Relaxed structures from a DFT study of gaseous NO; name: nitric oxide

They can include metastable forms and fragments. An ion may have rearranged or come apart. Learned potentials proposed many of the starting structures.

The neutral form of NO (1 N and 1 O atoms, doublet), relaxed in ωB97X-D3(BJ):
2
pbc="F F F"
N 0.571 -0.021 -0.014
O -0.571 0.021 0.014

The cation of NO (1 N and 1 O atoms, charge +1, singlet), relaxed in ωB97X-D3(BJ):
2
pbc="F F F"
N 0.526 -0.015 -0.046
O -0.526 0.015 0.046

The anion of NO (1 N and 1 O atoms, charge -1, triplet), relaxed in ωB97X-D3(BJ):
2
pbc="F F F"
N 0.626 -0.025 -0.014
O -0.626 0.025 0.014
